Relaxed point defects in Zr5O2N (C2/c)

Each is one defect in a periodic cell, named by the atoms that it adds and removes. Nearby atoms may have rearranged, and its site needn't be the most stable one. Unless it was free, the lattice is the bulk crystal's, which may come from another functional.

One interstitial Se atom (N8O16SeZr40), relaxed in r2SCAN with the lattice free:
65
Lattice="3.039 5.6616 -7.8561 6.0552 -0.0141 -15.7311 -8.051 -0.0291 -7.8338" pbc="T T T"
Zr 0.78 3.785 -27.968
O 0.075 2.821 -26.038
O 2.985 5.604 -25.114
Zr 1.711 3.708 -24.768
Zr -0.729 1.807 -24.027
Zr 4.755 4.512 -24.018
Zr -0.2 4.699 -22.466
O -1.487 2.778 -22.101
O 4.009 5.592 -22.096
Zr 2.744 3.729 -21.666
O 1.464 5.61 -21.174
Zr 0.193 1.865 -20.881
Zr 5.749 4.699 -20.855
Zr 3.017 1.016 -20.215
Zr -2.229 3.772 -20.079
N 1.946 2.843 -19.717
N -3.365 5.625 -19.693
N 7.536 5.647 -19.701
Zr 0.743 4.651 -19.244
Zr -1.78 0.867 -18.47
Zr 3.768 3.697 -18.532
O -2.984 2.8 -18.19
O 2.548 5.577 -18.176
Zr 1.196 1.896 -17.771
Zr -4.167 4.667 -17.666
Zr 6.784 4.708 -17.742
O 5.542 2.761 -17.312
O -0.028 5.617 -17.22
Zr -1.285 3.7 -16.887
Zr 4.24 0.989 -16.698
O 2.26 0.857 -16.295
Zr -3.792 1.781 -16.192
Zr 1.745 4.601 -16.182
N 6.058 5.628 -15.763
N 0.453 2.811 -15.701
Zr -0.78 0.951 -15.309
Zr 4.82 3.77 -15.321
Zr -3.252 4.68 -14.575
Zr 2.245 1.914 -14.476
O -4.493 2.772 -14.262
O 1.037 5.585 -14.232
Zr 5.297 0.919 -13.766
Zr -0.27 3.72 -13.747
O -1.614 5.606 -13.357
O 3.993 2.768 -13.293
Zr 2.903 4.746 -13.191
Zr -2.816 1.849 -12.996
Zr 0.204 0.886 -12.253
N -1.085 2.717 -11.822
Zr 3.248 1.795 -11.38
Zr -2.294 4.626 -11.39
Se 1.833 5.618 -11.048
Zr -4.757 0.878 -10.647
Zr 0.608 3.489 -10.547
Zr -1.831 1.814 -9.862
O 2.489 2.831 -9.386
Zr 1.185 0.834 -9.03
N -2.578 2.746 -7.893
N 3.055 5.646 -7.923
Zr -3.807 0.942 -7.468
Zr 1.782 3.783 -7.428
Zr -0.732 1.893 -6.767
Zr 2.27 0.92 -5.952
O 0.999 2.842 -5.488
Zr 0.391 1.916 -3.564
